Relaxed point defects in SnGe7Te8 (R3m)

Each is one defect in a periodic cell, named by the atoms that it adds and removes. Nearby atoms may have rearranged, and its site needn't be the most stable one. Unless it was free, the lattice is the bulk crystal's, which may come from another functional.

One interstitial Na atom (Ge28NaSn4Te32, charge -1), loosely relaxed in r2SCAN+rVV10:
65
Lattice="-8.4153 -4.8586 7.2788 0 9.7171 7.2788 -8.4153 4.8586 -7.2788" pbc="T T T"
Te -8.411 7.14 -5.306
Ge -10.396 6.11 -3.66
Ge -6.423 6.106 -3.68
Te -8.424 4.613 -2.172
Te -10.432 8.294 -1.805
Te -6.4 8.297 -1.813
Te -10.593 1.164 -1.69
Te -6.235 1.169 -1.665
Te -12.706 4.627 -1.73
Te -4.12 4.622 -1.701
Te -8.414 11.882 -1.705
Ge -8.413 7.505 -0.199
Ge -12.646 0.162 -0.115
Ge -4.174 0.174 -0.097
Ge -10.862 3.51 -0.126
Ge -5.973 3.512 -0.105
Sn -8.417 0.204 0.106
Sn -12.543 7.299 0.063
Sn -4.299 7.289 0.063
Na -8.414 4.809 0.698
Te -12.577 2.331 1.873
Te -4.255 2.337 1.876
Te -8.419 9.438 1.871
Te -10.553 13.115 1.856
Te -6.274 13.113 1.855
Te -14.749 5.893 1.997
Te -2.079 5.9 2.006
Te -12.621 9.591 2.048
Te -4.212 9.594 2.07
Te -8.415 2.359 2.289
Te -10.568 6.011 2.299
Te -6.264 6.016 2.323
Ge -8.414 12.168 3.366
Ge -12.645 -2.368 3.558
Ge -4.184 -2.356 3.559
Ge -8.414 -2.225 3.636
Ge -10.498 8.61 3.555
Ge -6.343 8.611 3.564
Ge -10.584 1.447 3.679
Ge -6.252 1.462 3.686
Ge -12.695 5.025 3.703
Ge -4.131 5.045 3.724
Ge -8.419 5.074 3.911
Te -14.669 10.829 5.509
Te -2.154 10.835 5.517
Te -8.411 -0.122 5.623
Te -10.505 3.532 5.676
Te -6.339 3.54 5.668
Te -12.632 7.159 5.665
Te -4.206 7.175 5.675
Te -8.421 7.203 5.809
Ge -14.734 6.163 7.217
Ge -2.099 6.169 7.222
Sn -8.409 -4.8 7.251
Ge -10.477 -1.045 7.28
Ge -6.339 -1.047 7.275
Ge -8.418 2.62 7.312
Ge -10.55 6.254 7.331
Ge -6.29 6.27 7.34
Te -8.413 4.715 9.302
Te -10.538 8.344 9.312
Te -6.297 8.354 9.303
Ge -8.411 0.087 10.899
Ge -10.521 3.816 10.93
Ge -6.301 3.816 10.925

One interstitial Na atom (Ge28NaSn4Te32, atomic moments summing to 0.5 μB), relaxed in r2SCAN+rVV10:
65
Lattice="-8.4153 -4.8586 7.2788 0 9.7171 7.2788 -8.4153 4.8586 -7.2788" pbc="T T T"
Te -8.416 7.153 -5.284
Ge -10.404 6.143 -3.665
Ge -6.417 6.145 -3.675
Te -8.427 4.63 -2.138
Te -10.444 8.309 -1.776
Te -6.389 8.317 -1.781
Te -10.606 1.161 -1.686
Te -6.23 1.153 -1.684
Te -12.722 4.632 -1.714
Te -4.11 4.625 -1.707
Te -8.415 11.897 -1.687
Ge -10.846 3.51 -0.163
Ge -5.986 3.502 -0.156
Ge -8.413 7.522 -0.177
Ge -12.656 0.168 -0.094
Ge -4.171 0.169 -0.089
Sn -4.269 7.303 0.048
Sn -8.415 0.198 0.083
Sn -12.565 7.309 0.052
Na -8.412 4.809 0.731
Te -12.565 2.33 1.889
Te -4.271 2.327 1.886
Te -8.417 9.445 1.884
Te -10.563 13.137 1.885
Te -6.269 13.14 1.886
Te -14.754 5.889 2.008
Te -2.081 5.891 2.012
Te -12.638 9.596 2.06
Te -4.194 9.593 2.063
Te -8.417 2.328 2.258
Te -10.58 6.01 2.295
Te -6.245 6 2.308
Ge -8.415 12.199 3.394
Ge -10.517 8.589 3.54
Ge -6.312 8.583 3.538
Ge -12.622 -2.369 3.553
Ge -4.201 -2.362 3.556
Ge -8.414 -2.241 3.629
Ge -10.57 1.436 3.667
Ge -6.261 1.444 3.67
Ge -12.705 5.034 3.719
Ge -4.116 5.034 3.733
Ge -8.41 5.072 3.91
Te -14.678 10.82 5.53
Te -2.157 10.819 5.531
Te -8.417 -0.131 5.625
Te -10.49 3.529 5.653
Te -6.355 3.533 5.653
Te -12.629 7.169 5.671
Te -4.206 7.168 5.676
Te -8.417 7.193 5.778
Ge -14.728 6.187 7.227
Ge -2.096 6.189 7.229
Sn -8.413 -4.799 7.254
Ge -10.473 -1.054 7.273
Ge -6.351 -1.055 7.27
Ge -8.419 2.615 7.296
Ge -10.541 6.246 7.317
Ge -6.29 6.252 7.323
Te -8.417 4.707 9.293
Te -10.529 8.339 9.296
Te -6.304 8.345 9.293
Ge -8.41 0.085 10.891
Ge -10.51 3.813 10.925
Ge -6.316 3.815 10.923

One interstitial Co atom (CoGe28Sn4Te32, charge +3, atomic moments summing to 3.3 μB), relaxed in r2SCAN+rVV10:
65
Lattice="-8.4153 -4.8586 7.2788 0 9.7171 7.2788 -8.4153 4.8586 -7.2788" pbc="T T T"
Te -8.462 7.219 -5.237
Ge -8.412 2.582 -3.678
Ge -6.419 6.173 -3.688
Te -8.424 4.718 -1.666
Te -10.457 8.35 -1.7
Te -12.624 4.657 -1.65
Te -4.213 4.76 -1.648
Te -6.396 8.361 -1.624
Te -8.425 11.947 -1.62
Sn -8.402 0.1 0.003
Ge -4.203 0.211 -0.04
Ge -10.519 3.785 -0.019
Ge -6.32 3.863 -0.028
Ge -8.445 7.426 -0.003
Sn -4.207 7.435 0.196
Te -12.654 2.175 1.675
Te -4.214 2.287 1.981
Te -8.383 2.353 2.044
Te -14.736 5.84 1.984
Te -10.526 5.844 1.982
Te -6.33 5.895 2.033
Te -2.094 5.899 2.034
Te -8.419 9.556 2.01
Te -10.532 13.181 1.995
Te -6.318 13.206 2.008
Te -12.63 9.606 2.073
Te -4.209 9.683 2.159
Ge -12.621 -2.253 3.647
Ge -8.392 -2.279 3.601
Ge -4.205 -2.306 3.614
Ge -10.391 1.319 3.604
Ge -6.284 1.397 3.61
Ge -2.119 1.402 3.612
Ge -12.616 5.012 3.565
Ge -10.507 8.671 3.619
Ge -8.409 4.963 3.663
Ge -4.2 5.031 3.66
Ge -6.317 8.716 3.688
Co -12.625 2.526 4.177
Te -14.673 10.762 5.518
Te -10.586 10.763 5.514
Te -8.436 -0.134 5.609
Te -6.391 3.495 5.578
Te -12.629 7.018 5.589
Te -6.247 10.837 5.586
Te -2.179 10.838 5.582
Te -10.444 3.504 5.661
Te -8.417 7.086 5.657
Te -4.218 7.131 5.651
Ge -12.616 9.742 7.058
Ge -6.293 -1.066 7.245
Sn -8.417 -4.753 7.285
Ge -10.502 -1.002 7.263
Sn -4.206 2.532 7.299
Ge -8.373 2.57 7.278
Ge -14.745 6.21 7.273
Ge -10.49 6.213 7.271
Ge -6.298 6.228 7.28
Ge -2.108 6.231 7.28
Te -8.426 4.7 9.292
Te -10.521 8.347 9.297
Te -6.31 8.329 9.271
Ge -8.412 0.103 10.943
Ge -6.318 3.813 10.898
Ge -10.502 3.856 10.969

One interstitial Co atom (CoGe28Sn4Te32, charge +1, atomic moments summing to 1.9 μB), loosely relaxed in r2SCAN+rVV10:
65
Lattice="-8.4153 -4.8586 7.2788 0 9.7171 7.2788 -8.4153 4.8586 -7.2788" pbc="T T T"
Te -8.409 7.178 -5.214
Ge -8.399 2.568 -3.695
Te -10.457 8.36 -1.756
Te -6.366 8.358 -1.761
Te -12.637 4.657 -1.655
Te -8.411 4.681 -1.699
Te -4.181 4.653 -1.664
Te -8.409 11.92 -1.636
Ge -12.581 0.155 -0.068
Ge -4.222 0.155 -0.077
Ge -10.51 3.801 -0.071
Ge -6.299 3.793 -0.077
Ge -8.406 7.442 -0.112
Sn -8.401 0.07 -0.017
Te -10.526 5.88 1.905
Te -6.299 5.877 1.9
Te -8.407 9.532 1.947
Te -12.602 2.237 1.96
Te -4.215 2.24 1.959
Te -8.414 2.326 1.998
Te -14.712 5.856 1.999
Te -2.103 5.857 1.995
Te -12.672 9.65 2.004
Te -4.163 9.64 2.004
Te -10.52 13.153 1.979
Te -6.294 13.154 1.974
Ge -8.407 4.992 3.481
Ge -4.225 4.963 3.546
Ge -12.621 -2.311 3.628
Ge -14.71 1.367 3.609
Ge -10.486 1.389 3.585
Ge -6.328 1.386 3.571
Ge -2.096 1.371 3.611
Ge -12.587 4.965 3.555
Ge -10.523 8.68 3.564
Ge -6.277 8.679 3.57
Ge -8.412 -2.315 3.666
Ge -4.168 -2.305 3.651
Ge -2.207 8.64 3.69
Ge -14.603 8.652 3.717
Te -10.378 3.513 5.537
Te -6.428 3.517 5.514
Te -8.411 7.104 5.458
Te -10.57 10.771 5.506
Te -6.248 10.767 5.509
Te -8.41 -0.193 5.626
Te -12.588 7.079 5.621
Te -4.235 7.071 5.638
Te -14.632 10.778 5.584
Te -2.185 10.774 5.571
Co -8.311 5.02 7.055
Ge -10.499 -1.071 7.247
Sn -8.406 -4.792 7.31
Ge -6.313 -1.067 7.255
Sn -12.582 2.523 7.255
Ge -8.392 2.537 7.256
Sn -4.228 2.527 7.259
Ge -14.713 6.216 7.259
Ge -2.079 6.21 7.261
Ge -10.518 6.309 7.292
Ge -6.231 6.319 7.363
Te -10.491 8.322 9.31
Te -6.316 8.33 9.328
Te -8.405 4.673 9.535
Ge -8.403 0.102 10.894

One interstitial Co atom (CoGe28Sn4Te32, charge -1), loosely relaxed in r2SCAN+rVV10:
65
Lattice="-8.4153 -4.8586 7.2788 0 9.7171 7.2788 -8.4153 4.8586 -7.2788" pbc="T T T"
Te -8.416 7.218 -5.21
Ge -8.407 2.59 -3.702
Te -8.416 4.707 -1.685
Te -4.192 4.684 -1.651
Te -10.467 8.391 -1.741
Te -6.372 8.397 -1.744
Te -8.418 11.975 -1.663
Te -12.64 4.686 -1.649
Ge -12.592 0.144 -0.089
Ge -4.227 0.145 -0.093
Ge -10.52 3.808 -0.071
Ge -6.302 3.805 -0.071
Ge -8.412 7.48 -0.089
Sn -8.414 0.037 -0.004
Te -4.216 2.247 1.948
Te -10.526 5.902 1.923
Te -6.307 5.898 1.922
Te -12.618 2.248 1.952
Te -8.418 2.332 1.999
Te -14.728 5.911 2.015
Te -2.101 5.916 2.01
Te -8.415 9.552 1.965
Te -10.532 13.174 1.988
Te -6.295 13.181 1.986
Te -10.498 -1.371 2.066
Te -6.331 -1.363 2.068
Te -12.633 9.652 2.065
Te -4.202 9.656 2.056
Ge -6.337 1.337 3.55
Ge -8.41 4.997 3.54
Ge -12.612 -2.302 3.61
Ge -8.41 -2.33 3.65
Ge -4.205 -2.301 3.612
Ge -10.489 1.335 3.554
Ge -14.71 1.397 3.593
Ge -2.115 1.396 3.591
Ge -12.598 5.024 3.584
Ge -4.222 5.024 3.578
Ge -10.534 8.673 3.588
Ge -6.285 8.674 3.591
Ge -14.582 8.61 3.73
Ge -2.238 8.613 3.712
Te -10.379 3.538 5.539
Te -6.454 3.546 5.534
Te -8.416 7.088 5.534
Te -10.574 10.795 5.532
Te -6.259 10.792 5.534
Te -8.414 -0.158 5.642
Te -12.613 7.11 5.58
Te -4.217 7.109 5.574
Te -14.644 10.823 5.594
Te -2.188 10.828 5.584
Co -8.392 4.944 7.044
Ge -10.499 -1.052 7.236
Ge -6.322 -1.052 7.24
Ge -14.697 6.246 7.2
Ge -2.126 6.24 7.2
Sn -8.415 -4.764 7.298
Sn -12.578 2.554 7.258
Ge -8.41 2.593 7.321
Sn -4.253 2.555 7.26
Ge -10.385 6.142 7.377
Ge -6.422 6.156 7.379
Te -8.408 4.727 9.525
Ge -8.41 0.141 10.884

One interstitial Co atom (CoGe28Sn4Te32, atomic moments summing to 0.9 μB), loosely relaxed in r2SCAN+rVV10:
65
Lattice="-8.4153 -4.8586 7.2788 0 9.7171 7.2788 -8.4153 4.8586 -7.2788" pbc="T T T"
Te -8.425 7.201 -5.215
Ge -8.413 2.573 -3.695
Te -6.386 8.377 -1.757
Te -12.651 4.669 -1.651
Te -8.425 4.686 -1.691
Te -4.2 4.66 -1.665
Te -10.475 8.371 -1.749
Te -8.436 11.96 -1.672
Ge -12.59 0.143 -0.063
Ge -4.23 0.159 -0.076
Ge -10.528 3.805 -0.054
Ge -6.309 3.804 -0.06
Ge -8.421 7.47 -0.085
Sn -8.405 0.054 -0.004
Te -10.552 5.898 1.913
Te -6.315 5.896 1.912
Te -12.622 2.236 1.952
Te -4.229 2.244 1.964
Te -8.431 2.32 2.013
Te -14.744 5.91 2.001
Te -2.114 5.903 1.997
Te -8.419 9.537 1.965
Te -12.671 9.644 2.033
Te -4.188 9.652 2.01
Te -10.537 13.16 1.98
Te -6.304 13.16 1.966
Te -6.327 -1.379 2.077
Ge -8.428 5.016 3.525
Ge -12.615 -2.317 3.593
Ge -4.191 -2.312 3.639
Ge -14.72 1.387 3.599
Ge -10.507 1.368 3.587
Ge -6.348 1.397 3.594
Ge -2.115 1.39 3.607
Ge -12.627 5.023 3.586
Ge -4.223 5.007 3.569
Ge -10.537 8.669 3.583
Ge -6.27 8.68 3.574
Ge -8.418 -2.306 3.68
Ge -2.222 8.641 3.688
Ge -14.581 8.608 3.762
Te -10.404 3.513 5.494
Te -6.458 3.577 5.519
Te -8.401 7.107 5.492
Te -10.575 10.773 5.525
Te -6.252 10.781 5.524
Te -8.423 -0.161 5.649
Te -12.604 7.1 5.589
Te -4.242 7.088 5.612
Te -14.64 10.801 5.599
Te -2.2 10.8 5.575
Co -8.235 5.083 7.101
Ge -10.505 -1.047 7.25
Sn -12.592 2.538 7.233
Sn -4.263 2.548 7.244
Ge -14.704 6.237 7.204
Ge -2.11 6.23 7.235
Sn -8.419 -4.769 7.304
Ge -6.333 -1.049 7.265
Ge -8.416 2.664 7.273
Ge -10.341 6.191 7.34
Ge -6.266 6.241 7.447
Te -10.491 8.298 9.301
Te -8.395 4.73 9.544
Ge -8.421 0.129 10.877

One interstitial Co atom (CoGe28Sn4Te32, charge +2, atomic moments summing to 2.6 μB), loosely relaxed in r2SCAN+rVV10:
65
Lattice="-8.4153 -4.8586 7.2788 0 9.7171 7.2788 -8.4153 4.8586 -7.2788" pbc="T T T"
Te -8.434 7.169 -5.223
Ge -8.392 2.598 -3.642
Te -8.436 4.703 -1.664
Te -4.203 4.653 -1.681
Te -10.54 8.384 -1.728
Te -6.421 8.366 -1.745
Te -8.435 11.903 -1.658
Te -12.615 4.612 -1.643
Ge -12.611 0.147 -0.052
Ge -4.196 0.17 -0.074
Ge -6.317 3.804 -0.072
Ge -8.455 7.471 -0.072
Sn -8.393 0.066 0.009
Ge -10.496 3.777 -0.011
Sn -12.61 7.166 0.08
Te -4.205 2.262 1.934
Te -6.331 5.887 1.898
Te -2.075 5.889 1.897
Te -8.465 9.577 1.927
Te -12.617 2.248 1.973
Te -14.738 5.853 2.014
Te -10.486 5.851 2.018
Te -4.203 9.605 2.045
Te -10.53 13.181 2.029
Te -6.307 13.157 1.988
Te -8.384 2.315 2.064
Te -12.613 9.588 2.238
Ge -4.198 5.031 3.467
Ge -12.611 -2.322 3.6
Ge -8.415 -2.263 3.637
Ge -4.192 -2.335 3.638
Ge -14.718 1.377 3.609
Ge -10.507 1.378 3.614
Ge -6.259 1.369 3.59
Ge -2.137 1.369 3.586
Ge -8.35 4.929 3.581
Ge -12.609 4.979 3.631
Ge -6.341 8.684 3.576
Ge -10.414 8.637 3.671
Te -10.403 3.505 5.537
Te -4.206 7.158 5.464
Te -6.236 10.772 5.526
Te -2.169 10.776 5.523
Te -8.386 -0.158 5.617
Te -6.283 3.524 5.56
Te -8.386 7.047 5.626
Te -12.618 7.091 5.631
Te -14.662 10.768 5.563
Te -10.574 10.771 5.561
Co -4.203 4.982 6.998
Ge -10.496 -1.055 7.21
Sn -12.616 2.527 7.246
Ge -8.361 2.609 7.212
Sn -8.421 -4.797 7.283
Ge -6.31 -1.082 7.268
Ge -14.711 6.221 7.257
Ge -10.514 6.221 7.261
Ge -6.303 6.313 7.311
Ge -2.097 6.312 7.305
Te -8.358 4.715 9.206
Te -10.51 8.297 9.269
Te -6.284 8.325 9.313
Ge -8.451 0.07 10.852
Ge -10.471 3.824 10.859
Ge -6.392 3.781 10.951
